Relaxed structures from a DFT study of these cases:
- Ti on In's site with added H near the interface of amorphous HfO2 on amorphous In2O3
- Ti on In's site near the interface of amorphous HfO2 on amorphous In2O3

They can include metastable forms and reference structures, such as a clean host or a free molecule. Learned potentials proposed many of the starting structures, and made any amorphous part.

A periodic cell (HHf40In51O158Ti, charge +3, net moment 1 μB), relaxed in r2SCAN:
251
Lattice="11 0 0 0 11 0 0 0 26.2338" pbc="T T T"
O 10.902 9.517 0.026
Hf 5.417 5.512 0.195
O 9.523 7.217 0.305
Hf 7.734 8.221 0.255
O 5.847 9.52 0.252
O 10.95 4.588 0.417
O 1.103 0.86 0.547
In 9.823 0.25 0.613
O 3.797 6.54 0.59
O 7.732 0.906 0.729
In 1.718 5.749 0.739
O 2.724 3.725 0.98
O 2.81 9.71 1.141
In 5.748 0.393 1.389
In 0.774 2.91 1.356
In 4.366 8.36 1.454
O 3.804 1.319 1.589
O 8.684 9.443 1.706
O 6.566 7.473 1.843
O 9.931 1.999 1.858
In 10.678 8.428 1.949
In 7.962 2.871 1.991
O 5.576 4.721 2.006
O 1.432 7.348 2.18
In 2.161 0.195 2.462
O 6.122 2.096 2.629
In 4.225 3.135 2.659
O 1.02 4.83 2.868
O 8.253 4.684 3.108
O 0.219 10.266 3.121
O 5.648 10.217 3.246
O 1.383 2.002 3.266
In 7.445 9.083 3.346
In 6.513 5.966 3.405
O 4.236 7.554 3.429
In 10.156 5.409 3.598
O 9.865 7.511 3.726
In 2.377 6.515 3.822
In 10.332 1.427 3.88
O 8.294 1.93 4.049
O 3.519 4.545 4.149
In 6.385 0.945 4.539
O 2.717 10.596 4.508
O 4.379 2.009 4.626
In 1.595 3.645 4.616
O 7.056 7.546 4.663
O 10.442 3.474 4.758
In 4.259 9.09 4.871
O 7.886 10.332 5.006
In 0.834 9.659 5.078
O 6.415 4.965 5.338
In 8.296 3.618 5.361
O 2.253 8.102 5.362
O 1.298 5.628 5.545
O 10.738 0.522 5.707
O 9.202 5.55 5.69
In 8.933 7.593 5.684
In 4.792 3.716 5.783
In 3.25 0.912 6.121
O 6.763 2.383 6.184
O 5.149 10.726 6.188
O 1.887 2.611 6.417
O 10.389 8.921 6.507
O 4.658 7.951 6.666
In 9.024 10.617 6.671
In 10.775 4.948 6.942
In 6.076 6.367 6.93
In 2.654 6.736 7.002
O 4.229 5.237 7.203
O 7.533 7.938 7.314
In 0.37 1.647 7.502
O 4.264 2.375 7.463
O 9.694 3.136 7.465
O 1.943 10.916 7.585
In 5.758 9.395 7.846
In 6.076 1.419 7.856
O 1.566 5.03 8.111
O 7.485 10.803 8.223
O 10.188 6.509 8.262
O 10.233 0.112 8.376
In 2.979 3.628 8.496
In 0.459 9.243 8.536
O 7.282 5.289 8.584
O 1.86 7.688 8.697
O 4.772 0.037 9.001
In 8.393 7.144 9.058
O 1.505 2.213 9.345
In 8.698 3.541 9.322
O 5.701 7.846 9.28
In 2.685 0.4 9.571
O 6.669 2.496 9.563
In 0.721 6.03 9.722
O 9.621 8.86 9.697
In 8.867 10.907 9.97
O 4.022 4.304 10.142
O 10.368 4.446 10.114
In 6.012 4.565 10.109
H 3.315 7.65 10.089
O 1.356 10.029 10.376
O 9.358 1.879 10.635
In 5.572 0.87 10.824
O 3.579 7.67 11.033
Ti 5.792 8.024 11.046
In 0.357 2.878 11.095
O 7.743 7.428 11.098
O 6.21 9.828 11.113
O 3.608 1.239 11.283
O 7.713 4.349 11.361
O 0.457 7.179 11.444
O 1.648 4.786 11.492
O 5.614 6.106 11.615
In 9.642 8.273 11.789
In 1.874 8.719 11.878
In 3.619 5.393 11.96
O 8.897 10.259 12.004
O 6.79 1.185 12.394
In 8.283 2.653 12.441
In 7.498 5.967 12.732
O 0.994 1.622 12.752
O 10.213 3.677 12.891
In 0.164 5.516 12.912
In 3.038 2.251 13.032
O 4.467 3.746 13.127
O 5.86 8.442 13.203
In 7.039 10.226 13.188
O 9.382 6.792 13.314
O 0.175 9.027 13.273
O 3.129 9.175 13.447
In 10.203 10.819 13.591
O 3.551 6.311 13.893
O 9.26 1.577 14.016
O 7.239 3.384 14.242
O 1.607 3.947 14.174
O 6.422 5.931 14.509
O 3.686 1 14.574
Hf 0.154 2.627 14.556
Hf 4.388 8.068 14.603
O 8.84 9.37 14.613
O 0.63 6.335 14.805
In 2.22 10.463 14.795
Hf 5.433 4.099 14.874
O 6.911 0.271 15.098
O 0.482 0.526 15.156
Hf 10.414 7.952 15.165
Hf 2.381 5.473 15.473
O 6.31 8.414 15.549
Hf 7.986 2.106 15.665
O 9.702 3.519 15.703
O 1.182 8.826 15.706
O 3.588 3.846 15.889
O 3.855 9.692 16.032
O 9.06 6.374 16.135
Hf 4.921 0.586 16.204
O 5.914 2.495 16.279
O 3.412 7.127 16.284
Hf 7.08 6.68 16.384
Hf 8.061 9.969 16.482
O 9.193 0.676 16.596
O 0.981 2.455 16.55
O 5.72 5.188 16.719
O 9.832 8.892 16.937
Hf 9.374 4.676 17.295
Hf 2.353 8.515 17.349
Hf 0.147 0.839 17.42
O 1.788 5.046 17.364
O 8.062 3.138 17.521
O 7.259 8.333 17.549
O 6.295 10.779 17.471
O 3.595 1.083 17.584
Hf 2.601 3.121 17.645
O 1.353 10.31 17.962
Hf 6.294 3.904 18.096
O 0.801 7.434 18.106
O 7.642 5.579 18.251
O 4.438 3.336 18.556
O 10.635 4.451 18.76
O 8.527 10.151 18.796
O 1.499 1.667 18.939
O 10.065 1.554 19.011
Hf 10.198 8.606 18.974
Hf 6.532 9.673 19.13
O 3.218 9.021 19.173
Hf 2.917 0.125 19.406
Hf 1.266 5.802 19.35
O 5.822 7.868 19.536
O 2.152 3.874 19.616
O 3.197 6.241 19.614
O 9.008 7.291 19.81
O 4.962 10.758 19.889
Hf 0.233 2.93 20.131
O 6.121 4.48 20.108
Hf 7.132 6.417 20.258
Hf 8.945 0.545 20.402
O 10.543 9.994 20.369
O 7.208 1.797 20.544
Hf 4.093 3.643 20.523
O 0.453 7.513 20.588
Hf 4.03 7.642 20.6
O 3.643 1.685 20.804
O 7.194 10.241 21.034
O 0.316 4.945 21.148
O 1.982 10.7 21.221
O 9.584 2.469 21.311
O 8.463 5.138 21.262
Hf 5.642 0.774 21.541
O 5.474 6.621 21.622
Hf 7.482 3.474 21.809
Hf 0.877 9.112 21.835
Hf 9.892 6.555 21.855
O 1.095 2.471 21.971
O 3.208 4.71 21.958
O 7.825 7.572 21.986
O 5.392 2.843 22.131
O 2.755 8.003 22.116
O 9.275 0.142 22.366
O 10.011 8.537 22.675
O 4.271 10.898 22.714
Hf 2.501 1.066 22.81
Hf 8.04 9.562 22.892
Hf 1.32 4.453 23.002
O 6.512 4.756 23.214
O 0.566 6.443 23.223
Hf 10.241 1.766 23.261
O 6.78 0.304 23.489
O 8.228 2.751 23.482
Hf 6.599 6.76 23.464
Hf 4.459 4.391 23.575
O 0.817 0.54 23.744
O 6.184 8.797 23.651
O 3.006 2.816 23.798
O 9.096 6.299 23.907
O 1.173 8.992 23.896
O 10.76 3.645 23.982
Hf 2.653 7.289 24.11
O 4.67 6.372 24.171
O 2.529 5.226 24.438
Hf 5.048 10.296 24.532
Hf 10.464 7.876 24.733
O 3.148 0.429 24.842
O 8.59 9.051 24.818
O 9.375 1.111 24.999
O 3.551 8.907 24.958
Hf 7.441 1.769 25.082
In 9.403 4.718 25.286
O 4.971 3.843 25.473
O 5.495 1.128 25.56
O 6.892 6.591 25.56
O 1.258 7.302 25.639
Hf 1.812 10.108 25.592
In 3.536 2.241 25.863
O 7.869 3.569 26.148

A periodic cell (HHf40In51O158Ti, charge +2), relaxed in r2SCAN:
251
Lattice="11 0 0 0 11 0 0 0 26.2338" pbc="T T T"
O 10.889 9.511 0.032
Hf 7.721 8.173 0.226
Hf 5.568 5.498 0.315
O 9.524 7.177 0.282
O 5.846 9.49 0.271
O 10.985 4.585 0.417
In 9.841 0.257 0.63
O 1.079 0.846 0.583
In 1.797 5.708 0.589
O 3.883 6.469 0.552
O 7.74 0.895 0.748
O 2.724 3.695 1.008
O 2.797 9.676 1.146
In 5.742 0.359 1.401
In 0.767 2.922 1.419
In 4.34 8.308 1.425
O 3.79 1.282 1.605
O 6.517 7.232 1.686
O 8.667 9.363 1.694
O 9.919 2.001 1.903
In 10.709 8.345 1.912
In 7.939 2.858 2.035
O 5.591 4.624 2.095
O 1.478 7.246 2.109
In 2.137 0.16 2.47
O 6.109 2.033 2.661
In 4.202 3.081 2.696
O 0.996 4.748 2.914
O 0.204 10.196 3.093
O 8.235 4.667 3.165
O 5.641 10.166 3.244
O 1.37 1.954 3.308
O 4.263 7.49 3.409
In 7.492 9.145 3.356
In 6.462 5.961 3.455
In 10.157 5.366 3.643
In 2.369 6.437 3.79
O 9.977 7.479 3.763
In 10.31 1.417 3.926
O 8.269 1.921 4.085
O 3.502 4.51 4.177
O 2.688 10.54 4.515
In 6.348 0.923 4.567
O 7.118 7.571 4.579
O 4.337 1.981 4.651
In 1.582 3.596 4.664
O 10.424 3.433 4.82
In 4.245 9.037 4.858
In 0.795 9.568 5.044
O 7.881 10.361 5.005
O 2.245 8.032 5.314
In 8.254 3.612 5.383
O 6.378 4.999 5.397
O 1.272 5.582 5.565
O 10.74 0.459 5.715
O 9.192 5.509 5.72
In 8.929 7.542 5.69
In 4.779 3.69 5.813
In 3.204 0.857 6.134
O 6.697 2.398 6.194
O 5.112 10.689 6.181
O 1.844 2.55 6.456
O 10.371 8.875 6.512
O 4.639 7.906 6.654
In 9.023 10.577 6.682
In 10.757 4.868 6.972
In 2.607 6.692 6.994
In 6.016 6.315 7.076
O 4.18 5.184 7.245
O 7.525 7.865 7.306
O 4.223 2.323 7.482
O 9.661 3.061 7.483
In 0.338 1.573 7.552
O 1.906 10.872 7.623
In 6.033 1.369 7.852
In 5.739 9.34 7.859
O 1.548 4.979 8.132
O 7.435 10.768 8.119
O 10.19 6.45 8.268
O 10.164 0.057 8.429
In 2.959 3.584 8.533
O 7.269 5.216 8.614
In 0.434 9.223 8.575
O 1.827 7.654 8.681
O 4.736 10.956 9.004
In 8.404 7.079 9.054
In 8.682 3.438 9.346
O 5.685 7.754 9.259
O 1.497 2.162 9.384
In 2.676 0.352 9.6
O 6.639 2.404 9.582
In 0.716 5.991 9.743
O 9.604 8.791 9.712
In 8.685 10.772 10.002
O 10.364 4.378 10.085
In 6.005 4.489 10.147
H 3.33 7.595 10.108
O 4.014 4.264 10.169
O 1.357 9.981 10.412
O 9.31 1.785 10.655
In 5.609 0.731 10.821
O 6.651 9.826 10.773
Ti 5.941 8.009 11.046
In 0.334 2.844 11.115
O 7.799 7.339 11.112
O 3.575 7.617 11.055
O 3.654 1.149 11.301
O 7.718 4.259 11.357
O 1.656 4.769 11.497
O 0.476 7.153 11.461
O 5.67 6.096 11.591
In 9.673 8.242 11.812
In 1.9 8.685 11.92
In 3.636 5.43 11.952
O 8.967 10.23 12.066
O 6.749 1.096 12.448
In 8.265 2.564 12.447
O 1.036 1.639 12.774
In 7.558 5.852 12.753
O 10.206 3.663 12.881
O 5.748 8.612 12.928
In 3.09 2.24 12.999
In 0.194 5.495 12.951
O 4.48 3.76 13.111
O 9.4 6.754 13.323
O 0.179 8.997 13.309
In 7.121 10.186 13.27
O 3.139 9.191 13.476
In 10.251 10.823 13.611
O 3.634 6.296 13.911
O 9.27 1.576 14.036
O 7.239 3.428 14.213
O 1.577 4.006 14.198
O 6.43 5.995 14.483
O 3.704 1.045 14.591
Hf 0.161 2.652 14.569
Hf 4.486 8.098 14.598
O 8.819 9.382 14.638
O 0.654 6.384 14.824
In 2.252 10.497 14.806
Hf 5.434 4.176 14.863
O 6.917 0.323 15.14
O 0.5 0.552 15.166
Hf 10.438 7.99 15.192
Hf 2.408 5.524 15.478
O 6.256 8.464 15.53
Hf 7.99 2.157 15.673
O 9.703 3.583 15.687
O 1.207 8.864 15.704
O 3.598 3.887 15.886
O 3.864 9.749 16.047
Hf 4.941 0.613 16.213
O 9.067 6.475 16.156
O 5.924 2.563 16.281
O 3.427 7.185 16.261
Hf 7.065 6.843 16.411
Hf 8.06 10.004 16.518
O 9.186 0.741 16.61
O 0.972 2.482 16.563
O 5.733 5.285 16.707
O 9.923 9.059 16.93
Hf 9.367 4.748 17.28
Hf 2.361 8.557 17.333
Hf 0.143 0.859 17.432
O 1.805 5.088 17.367
O 8.065 3.203 17.514
O 6.287 10.771 17.498
O 3.638 1.148 17.609
Hf 2.603 3.159 17.651
O 7.504 8.36 17.683
O 1.419 10.38 17.934
Hf 6.287 3.975 18.067
O 0.781 7.479 18.086
O 7.648 5.624 18.264
O 4.43 3.426 18.557
O 10.632 4.496 18.747
O 8.554 10.264 18.827
O 1.507 1.708 18.945
O 10.076 1.601 19.032
Hf 10.154 8.637 18.953
Hf 6.586 9.677 19.14
O 3.205 9.058 19.169
Hf 1.256 5.846 19.338
Hf 2.934 0.165 19.396
O 5.816 7.877 19.468
O 2.148 3.915 19.627
O 3.189 6.271 19.603
O 9.049 7.288 19.867
O 4.971 10.746 19.912
Hf 0.238 2.974 20.134
O 6.138 4.497 20.105
Hf 7.149 6.439 20.227
O 10.566 10.012 20.342
Hf 8.957 0.598 20.425
Hf 4.102 3.693 20.531
Hf 4.032 7.69 20.549
O 7.219 1.825 20.579
O 0.476 7.535 20.569
O 3.676 1.724 20.783
O 7.207 10.269 21.057
O 0.305 4.971 21.154
O 1.985 10.757 21.227
O 9.594 2.511 21.338
O 8.453 5.168 21.279
Hf 5.639 0.801 21.533
O 5.48 6.65 21.548
Hf 7.471 3.512 21.832
Hf 9.906 6.576 21.841
Hf 0.887 9.141 21.798
O 1.109 2.508 21.979
O 3.208 4.737 21.988
O 7.816 7.609 21.996
O 5.388 2.875 22.146
O 2.779 8.081 22.076
O 9.303 0.165 22.385
O 10.023 8.559 22.657
O 4.279 10.956 22.74
Hf 2.494 1.098 22.827
Hf 8.052 9.586 22.898
Hf 1.327 4.483 23.008
O 6.488 4.795 23.215
O 0.663 6.505 23.174
Hf 10.244 1.81 23.282
Hf 6.509 6.815 23.397
O 6.8 0.336 23.529
O 8.222 2.793 23.515
Hf 4.458 4.413 23.617
O 6.172 8.848 23.643
O 0.821 0.606 23.785
O 3.018 2.838 23.825
O 9.222 6.305 23.897
O 1.172 9.053 23.867
O 10.764 3.687 23.99
O 4.588 6.441 24.018
Hf 2.642 7.322 24.044
O 2.499 5.245 24.505
Hf 5.043 10.324 24.542
Hf 10.477 7.896 24.705
O 8.593 9.042 24.816
O 3.144 0.444 24.875
O 3.545 8.925 24.944
O 9.382 1.151 25.028
Hf 7.448 1.784 25.102
In 9.41 4.758 25.322
O 6.904 6.58 25.446
O 4.988 3.893 25.514
O 5.498 1.143 25.594
O 1.276 7.364 25.62
Hf 1.807 10.104 25.594
In 3.555 2.255 25.885
O 7.85 3.616 26.198

A periodic cell (HHf40In51O158Ti, charge +2), relaxed in r2SCAN:
251
Lattice="11 0 0 0 11 0 0 0 26.2338" pbc="T T T"
O 10.884 9.505 0.023
Hf 7.729 8.162 0.221
Hf 5.564 5.474 0.307
O 9.528 7.172 0.278
O 5.839 9.474 0.273
O 10.989 4.585 0.409
In 9.845 0.252 0.614
O 1.085 0.841 0.572
In 1.797 5.712 0.573
O 3.886 6.451 0.564
O 7.743 0.884 0.74
O 2.734 3.686 1
O 2.788 9.67 1.126
In 5.754 0.342 1.401
In 0.778 2.918 1.398
In 4.328 8.302 1.405
O 3.805 1.271 1.603
O 6.544 7.232 1.705
O 8.659 9.361 1.697
O 9.929 1.996 1.88
In 10.701 8.354 1.906
In 7.949 2.839 2.02
O 5.609 4.605 2.087
O 1.461 7.248 2.102
In 2.144 0.157 2.45
O 6.124 2.019 2.656
In 4.216 3.067 2.691
O 1.007 4.759 2.902
O 8.273 4.65 3.12
O 0.209 10.209 3.096
O 1.39 1.96 3.29
O 5.666 10.164 3.265
In 6.533 5.914 3.43
O 4.246 7.513 3.393
In 7.49 9.092 3.361
In 10.166 5.378 3.624
O 9.927 7.492 3.743
In 2.377 6.448 3.774
In 10.334 1.406 3.894
O 8.292 1.901 4.075
O 3.519 4.496 4.171
O 2.709 10.56 4.51
In 6.387 0.908 4.566
In 1.585 3.613 4.643
O 7.087 7.527 4.606
O 4.393 1.958 4.657
O 10.439 3.422 4.804
In 4.251 9.04 4.85
In 0.816 9.601 5.047
O 7.881 10.315 5.036
O 2.257 8.053 5.302
In 8.311 3.569 5.413
O 6.423 4.923 5.369
O 1.279 5.605 5.546
O 10.744 0.488 5.709
O 9.2 5.522 5.68
In 8.933 7.561 5.701
In 4.793 3.67 5.808
In 3.248 0.863 6.138
O 6.774 2.325 6.226
O 5.13 10.655 6.214
O 1.915 2.586 6.427
O 10.376 8.905 6.5
O 4.638 7.88 6.672
In 9.022 10.595 6.696
In 10.757 4.97 6.971
In 6.069 6.302 6.974
In 2.642 6.709 6.979
O 4.211 5.19 7.214
O 7.503 7.902 7.277
In 0.379 1.665 7.491
O 4.268 2.34 7.492
O 9.681 3.145 7.485
O 1.948 10.906 7.606
In 6.078 1.375 7.908
In 5.704 9.33 7.856
O 1.555 5.016 8.122
O 10.065 6.468 8.305
O 7.492 10.759 8.286
O 10.255 0.139 8.359
In 2.989 3.629 8.518
In 0.467 9.276 8.53
O 7.253 5.262 8.593
O 1.753 7.679 8.585
O 4.776 0.031 9.064
In 8.28 7.209 9.123
O 1.511 2.21 9.35
In 8.741 3.616 9.354
O 5.884 7.917 9.404
In 2.687 0.399 9.592
O 6.646 2.46 9.618
In 0.711 6.088 9.694
O 9.628 8.901 9.679
In 8.958 10.965 9.983
In 6.022 4.518 10.129
O 10.438 4.465 10.135
O 4.033 4.294 10.166
H 6.621 9.748 10.239
O 1.395 9.998 10.394
O 9.393 1.921 10.634
In 5.511 0.994 10.902
In 0.392 2.901 11.12
O 6.176 9.852 11.088
O 7.861 7.402 11.193
Ti 5.514 7.864 11.245
O 3.545 1.247 11.344
O 7.778 4.327 11.318
O 3.692 7.538 11.293
O 0.523 7.19 11.441
O 1.691 4.764 11.546
O 5.711 6.011 11.664
In 9.713 8.29 11.782
In 1.99 8.678 11.869
In 3.644 5.385 12.011
O 8.93 10.28 11.99
O 6.841 1.123 12.394
In 8.287 2.645 12.444
In 7.664 5.941 12.74
O 0.939 1.614 12.773
O 10.213 3.712 12.903
In 0.218 5.527 12.925
In 2.982 2.295 13.107
O 4.499 3.691 13.089
O 5.808 8.493 13.093
In 7.11 10.187 13.24
O 0.205 9.067 13.263
O 9.505 6.828 13.371
O 3.138 9.11 13.533
In 10.26 10.878 13.543
O 9.246 1.598 14.022
O 3.921 6.104 14.103
O 7.184 3.423 14.177
O 1.619 3.929 14.207
O 3.651 1.013 14.596
Hf 0.118 2.655 14.592
O 6.685 5.975 14.552
O 8.787 9.399 14.588
Hf 4.487 8.094 14.73
Hf 5.414 4.274 14.823
O 0.754 6.406 14.757
In 2.221 10.455 14.813
O 6.866 0.327 15.112
Hf 10.447 7.993 15.139
O 0.475 0.549 15.164
Hf 2.427 5.494 15.524
Hf 7.937 2.191 15.646
O 9.664 3.613 15.669
O 6.228 8.441 15.719
O 1.202 8.827 15.692
O 3.596 3.851 15.911
O 3.853 9.748 16.067
Hf 4.911 0.624 16.204
O 9.181 6.51 16.221
O 5.898 2.59 16.27
O 3.356 7.185 16.311
Hf 7.132 6.825 16.446
Hf 8.052 10.041 16.48
O 9.134 0.785 16.58
O 0.908 2.475 16.587
O 5.698 5.344 16.701
O 9.98 9.233 16.847
Hf 9.378 4.735 17.296
Hf 0.101 0.815 17.411
O 1.762 5.069 17.372
Hf 2.27 8.535 17.379
O 8.033 3.217 17.499
O 6.25 10.719 17.468
O 3.641 1.165 17.624
Hf 2.573 3.132 17.662
O 7.753 8.355 17.74
O 1.477 10.411 17.867
Hf 6.243 3.989 18.027
O 0.672 7.484 18.112
O 7.644 5.619 18.246
O 4.402 3.438 18.557
O 10.614 4.467 18.777
Hf 9.938 8.614 18.825
O 8.498 10.348 18.794
O 1.488 1.685 18.945
O 10.066 1.58 19.028
Hf 6.569 9.668 19.125
O 3.158 9.049 19.189
Hf 2.916 0.153 19.384
Hf 1.213 5.835 19.372
O 5.82 7.841 19.383
O 2.13 3.899 19.639
O 3.15 6.278 19.575
O 9.042 7.21 19.893
O 4.959 10.715 19.905
Hf 0.231 2.941 20.139
O 6.125 4.477 20.091
Hf 7.133 6.409 20.23
O 10.511 9.911 20.243
Hf 8.941 0.591 20.416
Hf 4.088 3.668 20.531
Hf 4.023 7.679 20.52
O 7.204 1.794 20.582
O 0.492 7.43 20.632
O 3.666 1.699 20.778
O 7.196 10.234 21.045
O 0.287 4.916 21.182
O 1.931 10.749 21.21
O 9.58 2.482 21.337
O 8.432 5.132 21.282
Hf 5.625 0.773 21.53
O 5.475 6.663 21.53
Hf 0.849 9.099 21.735
Hf 7.454 3.483 21.827
Hf 9.897 6.531 21.841
O 1.093 2.468 21.99
O 3.199 4.724 21.985
O 7.803 7.585 21.995
O 5.374 2.848 22.145
O 2.776 8.059 22.051
O 9.329 0.118 22.362
O 10.014 8.523 22.64
O 4.261 10.92 22.728
Hf 2.476 1.062 22.825
Hf 8.052 9.556 22.882
Hf 1.321 4.446 23.024
O 6.468 4.779 23.202
O 0.639 6.456 23.215
Hf 10.238 1.778 23.277
Hf 6.504 6.797 23.398
O 6.789 0.32 23.505
O 8.216 2.775 23.509
Hf 4.445 4.394 23.614
O 6.174 8.829 23.647
O 0.819 0.591 23.821
O 3 2.818 23.819
O 1.161 9.034 23.825
O 9.195 6.283 23.902
O 10.759 3.647 24.003
O 4.58 6.424 24.006
Hf 2.634 7.308 24.013
O 2.5 5.229 24.511
Hf 5.038 10.304 24.532
Hf 10.477 7.87 24.688
O 8.595 9.024 24.804
O 3.148 0.422 24.868
O 3.539 8.906 24.924
O 9.363 1.115 25.009
Hf 7.438 1.766 25.091
In 9.408 4.734 25.314
O 4.987 3.872 25.509
O 6.89 6.572 25.452
O 5.498 1.12 25.588
O 1.29 7.383 25.613
Hf 1.794 10.081 25.562
In 3.549 2.232 25.879
O 7.847 3.596 26.185

A periodic cell (HHf40In51O158Ti, charge +2), relaxed in r2SCAN:
251
Lattice="11 0 0 0 11 0 0 0 26.2338" pbc="T T T"
O 10.88 9.508 0.017
Hf 7.729 8.16 0.221
Hf 5.626 5.442 0.331
O 9.533 7.168 0.269
O 5.839 9.461 0.276
O 0.004 4.589 0.394
In 1.824 5.704 0.528
O 3.934 6.415 0.55
In 9.843 0.257 0.616
O 1.08 0.843 0.575
O 7.739 0.897 0.74
O 2.737 3.682 1.005
O 2.782 9.665 1.12
In 5.756 0.33 1.406
In 0.773 2.93 1.409
In 4.312 8.285 1.367
O 3.805 1.262 1.603
O 6.6 7.189 1.703
O 8.671 9.368 1.685
O 9.925 2.004 1.886
In 10.715 8.339 1.895
In 7.943 2.843 2.036
O 5.629 4.589 2.119
O 1.48 7.226 2.075
In 2.141 0.153 2.446
O 6.123 2.006 2.664
In 4.216 3.06 2.693
O 0.993 4.741 2.906
O 0.218 10.189 3.087
O 8.267 4.64 3.184
O 1.384 1.951 3.295
O 5.696 10.149 3.263
O 4.278 7.494 3.359
In 7.538 9.094 3.369
In 6.513 5.941 3.459
In 10.176 5.388 3.662
In 2.394 6.426 3.744
O 9.927 7.498 3.749
In 10.335 1.41 3.904
O 8.294 1.881 4.078
O 3.51 4.507 4.165
O 2.722 10.541 4.498
In 6.383 0.897 4.567
O 4.369 1.977 4.645
In 1.586 3.601 4.648
O 7.108 7.552 4.638
O 10.431 3.427 4.821
In 4.28 9.034 4.816
In 0.827 9.577 5.033
O 7.907 10.305 5.045
O 2.268 8.026 5.262
In 8.289 3.593 5.372
O 6.404 4.965 5.387
O 1.25 5.594 5.532
O 10.775 0.471 5.702
O 9.194 5.526 5.729
In 8.932 7.562 5.737
In 4.79 3.683 5.8
In 3.251 0.856 6.122
O 6.745 2.373 6.187
O 5.163 10.696 6.17
O 1.903 2.564 6.427
O 10.394 8.888 6.506
O 4.671 7.917 6.618
In 9.064 10.604 6.688
In 2.613 6.686 6.933
In 10.764 4.901 6.983
In 6.047 6.309 7.023
O 4.197 5.203 7.206
O 7.493 7.892 7.398
In 0.393 1.618 7.517
O 4.265 2.342 7.481
O 9.688 3.081 7.48
O 1.953 10.884 7.592
In 5.772 9.352 7.83
In 6.082 1.39 7.86
O 1.574 4.988 8.104
O 7.498 10.774 8.21
O 10.197 6.49 8.271
O 10.256 0.089 8.392
In 3.004 3.612 8.53
O 7.272 5.247 8.607
O 1.852 7.663 8.607
In 0.482 9.221 8.55
O 4.781 10.973 8.961
In 8.425 7.083 9.122
In 8.727 3.502 9.341
H 4.462 7.572 9.263
O 5.422 7.727 9.254
O 1.536 2.186 9.36
In 2.702 0.362 9.564
O 6.676 2.427 9.585
In 0.79 6.039 9.721
O 9.646 8.844 9.691
In 8.863 10.87 9.974
O 10.437 4.425 10.052
O 4.04 4.345 10.151
In 6.036 4.493 10.161
O 1.42 9.967 10.39
O 9.387 1.843 10.634
In 5.603 0.734 10.798
O 6.266 9.712 11.006
In 0.381 2.893 11.103
O 7.779 7.388 11.121
O 3.655 1.16 11.266
O 7.804 4.292 11.3
O 3.769 7.597 11.349
O 0.524 7.193 11.435
Ti 5.643 7.979 11.352
O 1.704 4.805 11.513
O 5.734 6.005 11.693
In 9.694 8.266 11.784
In 2.007 8.667 11.885
In 3.67 5.439 12.012
O 8.923 10.246 12.004
O 6.804 1.096 12.369
In 8.274 2.599 12.417
In 7.651 5.882 12.736
O 1.047 1.687 12.757
O 10.213 3.7 12.858
In 0.231 5.52 12.941
In 3.094 2.212 12.988
O 4.467 3.718 13.091
O 5.822 8.464 13.183
In 7.084 10.187 13.217
O 9.474 6.798 13.326
O 0.181 9.049 13.279
O 3.135 9.119 13.56
In 10.193 10.827 13.607
O 9.252 1.601 14
O 7.161 3.415 14.14
O 3.935 6.113 14.145
O 1.545 4.042 14.229
O 3.675 1.013 14.577
Hf 0.143 2.667 14.556
O 6.72 5.956 14.581
O 8.754 9.38 14.601
O 0.754 6.474 14.747
Hf 5.395 4.29 14.826
Hf 4.455 8.104 14.793
In 2.22 10.48 14.818
O 6.861 0.333 15.104
O 0.472 0.563 15.134
Hf 10.451 8.008 15.154
Hf 2.405 5.507 15.528
Hf 7.935 2.211 15.621
O 9.666 3.618 15.639
O 1.192 8.867 15.708
O 6.194 8.433 15.779
O 3.576 3.864 15.912
O 3.835 9.772 16.093
Hf 4.908 0.644 16.206
O 9.194 6.525 16.225
O 5.892 2.608 16.259
O 3.326 7.205 16.342
Hf 7.133 6.825 16.455
Hf 8.039 10.061 16.487
O 9.127 0.801 16.56
O 0.91 2.475 16.568
O 5.681 5.357 16.712
O 9.982 9.282 16.849
Hf 9.388 4.737 17.274
Hf 0.087 0.831 17.405
O 1.729 5.078 17.371
Hf 2.243 8.558 17.399
O 8.03 3.233 17.472
O 6.241 10.734 17.468
O 3.632 1.186 17.62
Hf 2.561 3.149 17.66
O 7.78 8.368 17.751
O 1.465 10.438 17.881
Hf 6.24 3.998 18.024
O 0.643 7.502 18.113
O 7.648 5.623 18.24
O 4.394 3.455 18.554
O 10.599 4.472 18.778
Hf 9.907 8.632 18.815
O 8.479 10.379 18.791
O 1.478 1.709 18.941
O 10.057 1.592 19.025
Hf 6.557 9.687 19.129
O 3.149 9.076 19.196
Hf 2.907 0.178 19.384
Hf 1.194 5.849 19.372
O 5.817 7.856 19.368
O 2.122 3.919 19.641
O 3.13 6.303 19.559
O 9.04 7.216 19.897
O 4.953 10.738 19.903
Hf 0.222 2.955 20.14
O 6.123 4.486 20.086
Hf 7.132 6.419 20.221
O 10.488 9.92 20.241
Hf 8.933 0.606 20.419
Hf 4.082 3.684 20.529
Hf 4.016 7.693 20.507
O 7.197 1.81 20.585
O 0.49 7.438 20.638
O 3.659 1.717 20.778
O 7.188 10.249 21.048
O 0.276 4.926 21.183
O 1.915 10.773 21.207
O 9.572 2.494 21.34
O 8.422 5.145 21.284
Hf 5.618 0.79 21.532
O 5.472 6.674 21.508
Hf 0.838 9.115 21.725
Hf 7.445 3.499 21.832
Hf 9.891 6.543 21.841
O 1.086 2.483 21.991
O 3.191 4.737 21.986
O 7.796 7.598 21.995
O 2.773 8.085 22.036
O 5.366 2.864 22.147
O 9.322 0.132 22.367
O 10.009 8.534 22.637
O 4.254 10.934 22.728
Hf 2.465 1.075 22.827
Hf 8.049 9.566 22.884
Hf 1.314 4.456 23.022
O 6.456 4.796 23.202
O 0.647 6.47 23.21
Hf 10.229 1.793 23.281
Hf 6.479 6.816 23.384
O 6.784 0.339 23.512
O 8.206 2.796 23.519
Hf 4.436 4.408 23.619
O 6.166 8.848 23.638
O 0.809 0.609 23.825
O 2.993 2.829 23.822
O 1.158 9.052 23.813
O 9.208 6.292 23.9
O 10.75 3.663 24
O 4.554 6.447 23.958
Hf 2.627 7.325 23.991
O 2.495 5.24 24.518
Hf 5.031 10.316 24.529
Hf 10.478 7.881 24.682
O 8.593 9.029 24.802
O 3.141 0.429 24.867
O 3.538 8.911 24.922
O 9.355 1.138 25.017
Hf 7.428 1.781 25.095
In 9.408 4.752 25.322
O 6.879 6.588 25.434
O 4.993 3.872 25.508
O 5.493 1.118 25.597
O 1.298 7.403 25.606
Hf 1.788 10.084 25.56
In 3.548 2.233 25.882
O 7.822 3.637 26.206
